Relaxed structures: I4/mmm In(101) on Pnnm Ti2Se(010)

4 cells of In(101) on 1 of Ti2Se(010), with [010] along [001]; the film is strained by +3.8% and +1.6% in the plane and −4.5% along its normal. The learned potential PET-MAD placed the film on the substrate, for up to three pairs of terminations. DFT then relaxed up to 6 Å on each side of the interface, with the rest of the substrate held and the rest of the film rigid, and the same atoms of each slab alone.

The interface (20 In, 12 Se and 24 Ti atoms), relaxed in r2SCAN+rVV10:
56
Lattice="3.4311 0 0 0 11.706 0 0 0 40.32" pbc="T T F"
Se 3.429 9.589 7.147
Se 0.001 2.915 8.022
Ti 3.429 0.247 8.061
Ti 1.714 4.913 8.221
Ti 3.429 7.254 8.267
Ti 1.716 9.982 9.057
Ti 1.717 1.712 9.63
Ti 0.001 4.497 10.354
Ti 1.717 6.836 10.358
Se 0.001 8.696 10.573
Ti 3.429 11.366 10.886
Se 0.001 2.196 11.498
Se 1.714 5.067 12.268
Ti 1.715 9.481 12.272
Ti 0 6.928 12.733
Ti 1.716 1.075 13.072
Ti 0 3.646 13.55
Se 0 10.912 13.541
Se 1.716 8.041 14.351
Ti 1.716 5.505 14.948
Se 1.716 2.868 15.28
Ti 0 1.004 15.417
Ti 1.716 10.363 15.449
Ti 3.43 7.57 16.229
Ti 3.429 4.146 16.786
Ti 1.714 1.286 17.6
Ti 3.429 10.686 17.649
Se 1.713 8.83 17.773
Ti 1.71 6.184 18.043
Se 1.711 3.625 18.649
Ti 3.427 8.094 19.518
Se 3.43 0.698 19.557
Ti 1.716 10.497 19.994
Ti 3.424 4.772 20.175
Ti 1.711 2.2 20.688
Se 1.707 6.561 20.675
In 3.43 9.368 22.207
In 0.037 3.317 22.732
In 1.728 0.273 22.803
In 3.383 6.406 23.287
In 1.748 8.941 25
In 0.035 11.605 25.294
In 2.45 2.869 25.431
In 1.596 5.858 25.779
In 1.565 1.997 28.125
In 3.281 4.924 28.125
In 1.565 7.85 28.125
In 3.281 10.777 28.125
In 3.285 1.002 30.647
In 1.569 3.928 30.647
In 3.285 6.854 30.647
In 1.569 9.781 30.647
In 1.575 0.023 33.282
In 3.29 2.95 33.282
In 1.575 5.877 33.282
In 3.29 8.803 33.282

The slab of Pnnm Ti2Se(010) alone (12 Se and 24 Ti atoms), relaxed in r2SCAN+rVV10:
36
Lattice="3.4311 0 0 0 11.706 0 0 0 26.88" pbc="T T F"
Se 3.429 9.589 6.613
Ti 3.429 0.247 7.527
Se 0.001 2.915 7.487
Ti 1.714 4.913 7.686
Ti 3.429 7.254 7.732
Ti 1.716 9.982 8.523
Ti 1.717 1.712 9.096
Ti 0.001 4.497 9.819
Ti 1.717 6.836 9.824
Se 0.001 8.696 10.039
Ti 3.429 11.366 10.351
Se 0.001 2.196 10.964
Se 1.714 5.067 11.734
Ti 1.715 9.481 11.737
Ti 0 6.928 12.199
Ti 1.716 1.075 12.537
Ti 0 3.646 13.015
Se 0 10.912 13.007
Se 1.716 8.041 13.816
Ti 1.716 5.505 14.414
Se 1.716 2.868 14.746
Ti 0 1.004 14.883
Ti 1.716 10.363 14.914
Ti 0 7.547 15.685
Ti 0 4.163 16.22
Ti 1.716 1.304 17.1
Ti 0 10.699 17.136
Se 1.716 8.809 17.195
Ti 1.716 6.2 17.561
Se 1.716 3.66 18.06
Ti 0 8.059 18.971
Se 0 0.677 19.2
Ti 1.716 10.374 19.28
Ti 0 4.752 19.626
Ti 1.715 2.4 20.118
Se 1.716 6.586 20.284

The strained slab of I4/mmm In(101) alone (20 In atoms), relaxed in r2SCAN+rVV10:
20
Lattice="3.4311 0 0 0 11.706 0 0 0 24" pbc="T T F"
In 3.069 0.884 6.906
In 1.349 3.81 6.906
In 3.074 6.735 6.904
In 1.358 9.661 6.901
In 3.056 2.83 9.527
In 1.343 5.759 9.525
In 3.051 8.684 9.524
In 1.338 11.606 9.525
In 1.329 1.905 11.997
In 3.044 4.832 11.997
In 1.329 7.758 11.997
In 3.044 10.685 11.997
In 3.048 0.909 14.519
In 1.333 3.836 14.519
In 3.048 6.762 14.519
In 1.333 9.689 14.519
In 3.054 2.858 17.154
In 1.338 5.784 17.154
In 3.054 8.711 17.154
In 1.338 11.637 17.154

The interface (20 In, 12 Se and 24 Ti atoms), relaxed in r2SCAN+rVV10:
56
Lattice="3.4311 0 0 0 11.706 0 0 0 40.32" pbc="T T F"
Se 1.715 4.937 6.65
Ti 3.43 6.558 7.613
Ti 3.429 3.747 8.09
Se 1.714 8.165 8.597
Ti 1.717 5.51 9.4
Se 1.713 2.787 9.689
Ti 3.427 0.873 9.83
Ti 1.714 10.341 9.922
Ti 0 7.574 10.569
Ti 3.429 4.16 11.199
Ti 1.715 1.325 11.979
Ti 0.002 10.696 11.981
Se 1.717 8.825 12.129
Ti 1.713 6.204 12.47
Se 1.716 3.665 13.046
Ti 0 8.06 13.847
Se 0 0.794 13.856
Ti 1.716 10.631 14.325
Ti 0 4.778 14.664
Ti 1.716 2.207 15.142
Se 1.716 6.647 15.133
Se 0 9.518 15.943
Ti 0 0.348 16.512
Se 0 2.998 16.864
Ti 1.715 4.865 17.067
Ti 0 7.174 17.067
Ti 1.716 10.048 17.774
Ti 1.716 1.674 18.379
Ti 3.43 4.509 19.201
Se 0 8.734 19.236
Ti 1.715 6.75 19.371
Ti 0 11.34 19.637
Se 0 2.175 20.238
Ti 1.716 9.327 21.104
Ti 1.716 0.876 21.642
In 1.714 4.506 21.686
In 3.43 6.978 21.87
Se 0 10.816 22.302
In 0.001 2.413 23.597
In 1.719 8.533 24.003
In 1.661 5.683 24.514
In 1.706 0.776 25.756
In 3.396 3.83 26.138
In 3.424 9.785 26.091
In 1.695 2.855 28.419
In 3.41 5.782 28.419
In 1.695 8.708 28.419
In 3.41 11.635 28.419
In 3.414 1.859 30.941
In 1.698 4.786 30.941
In 3.414 7.712 30.941
In 1.698 10.639 30.941
In 1.704 0.881 33.576
In 3.42 3.808 33.576
In 1.704 6.734 33.576
In 3.42 9.661 33.576

The slab of Pnnm Ti2Se(010) alone (12 Se and 24 Ti atoms), relaxed in r2SCAN+rVV10:
36
Lattice="3.4311 0 0 0 11.706 0 0 0 28.8" pbc="T T F"
Se 1.715 4.937 6.549
Ti 3.43 6.558 7.512
Ti 3.429 3.747 7.99
Se 1.714 8.165 8.496
Ti 1.717 5.51 9.299
Se 1.713 2.787 9.588
Ti 3.427 0.873 9.729
Ti 1.714 10.341 9.821
Ti 0 7.574 10.469
Ti 3.429 4.16 11.098
Ti 1.715 1.325 11.879
Ti 0.002 10.696 11.88
Se 1.717 8.825 12.028
Ti 1.713 6.204 12.369
Se 1.716 3.665 12.945
Ti 0 8.06 13.747
Se 0 0.794 13.755
Ti 1.716 10.631 14.224
Ti 0 4.778 14.563
Ti 1.716 2.207 15.041
Se 1.716 6.647 15.032
Se 0 9.518 15.842
Ti 0 0.348 16.426
Se 0 2.975 16.779
Ti 1.716 4.853 16.941
Ti 0 7.194 16.965
Ti 1.716 10.044 17.668
Ti 1.716 1.722 18.353
Ti 0 4.524 18.997
Ti 1.716 6.771 19.149
Se 0 8.716 19.179
Ti 0 11.384 19.522
Se 0 2.328 20.32
Ti 1.716 9.569 20.848
Ti 1.716 0.708 21.32
Se 0 10.776 22.27

The interface (20 In, 12 Se and 24 Ti atoms), relaxed in r2SCAN+rVV10:
56
Lattice="3.4311 0 0 0 11.706 0 0 0 40.32" pbc="T T F"
Se 1.715 5.044 7.188
Ti 1.711 9.221 7.335
Ti 0.001 6.844 7.919
Ti 1.716 1.283 8.233
Se 3.429 11.002 8.252
Ti 3.43 3.64 8.532
Se 1.717 8.017 9.404
Ti 1.716 5.486 9.901
Ti 0 0.989 10.345
Se 1.716 2.876 10.281
Ti 1.716 10.375 10.34
Ti 0.001 7.522 11.235
Ti 3.43 4.165 11.773
Ti 1.716 1.343 12.539
Ti 0 10.702 12.57
Se 1.716 8.838 12.707
Ti 1.716 6.201 13.039
Se 1.716 3.665 13.637
Se 0 0.794 14.447
Ti 0 8.06 14.438
Ti 1.716 10.631 14.916
Ti 0 4.778 15.254
Ti 1.718 2.198 15.709
Se 1.717 6.651 15.739
Se 0.003 9.501 16.514
Ti 0.003 0.348 17.112
Se 0.004 3.041 17.398
Ti 1.719 4.887 17.625
Ti 0.004 7.195 17.686
Ti 1.721 9.992 18.359
Ti 1.722 1.778 18.916
Ti 0.009 4.525 19.746
Ti 1.724 6.837 19.975
Se 0.007 8.798 19.954
Ti 0.009 11.465 20.063
Se 0.008 2.194 20.771
In 1.738 5.101 22.226
In 1.724 10.961 22.48
In 1.761 8.001 23.032
In 1.747 2.32 23.394
In 1.835 5.737 25.341
In 0.078 8.713 25.519
In 1.925 11.527 25.486
In 0.044 2.989 25.741
In 0.048 0.889 28.028
In 1.763 3.816 28.028
In 0.048 6.742 28.028
In 1.763 9.669 28.028
In 1.767 1.885 30.55
In 0.051 4.812 30.55
In 1.767 7.738 30.55
In 0.051 10.665 30.55
In 0.057 2.863 33.185
In 1.772 5.79 33.185
In 0.057 8.716 33.185
In 1.772 11.642 33.185

The slab of Pnnm Ti2Se(010) alone (12 Se and 24 Ti atoms), relaxed in r2SCAN+rVV10:
36
Lattice="3.4311 0 0 0 11.706 0 0 0 26.88" pbc="T T F"
Se 1.715 5.044 6.612
Ti 1.711 9.221 6.759
Ti 0.001 6.844 7.343
Ti 1.716 1.283 7.657
Se 3.429 11.002 7.676
Ti 3.43 3.64 7.956
Se 1.717 8.017 8.829
Ti 1.716 5.486 9.325
Se 1.716 2.876 9.706
Ti 0 0.989 9.769
Ti 1.716 10.375 9.764
Ti 0.001 7.522 10.659
Ti 3.43 4.165 11.197
Ti 1.716 1.343 11.963
Ti 0 10.702 11.995
Se 1.716 8.838 12.132
Ti 1.716 6.201 12.464
Se 1.716 3.665 13.061
Se 0 0.794 13.871
Ti 0 8.06 13.863
Ti 1.716 10.631 14.34
Ti 0 4.778 14.679
Ti 1.716 2.209 15.136
Se 1.716 6.64 15.156
Se 0 9.508 15.945
Ti 0 0.343 16.538
Se 0 3.014 16.85
Ti 1.716 4.876 17.08
Ti 0 7.205 17.099
Ti 1.716 10.013 17.809
Ti 1.716 1.74 18.389
Ti 0 4.491 19.172
Ti 1.716 6.824 19.242
Se 0 8.84 19.45
Ti 0 11.501 19.421
Se 0 2.158 20.298
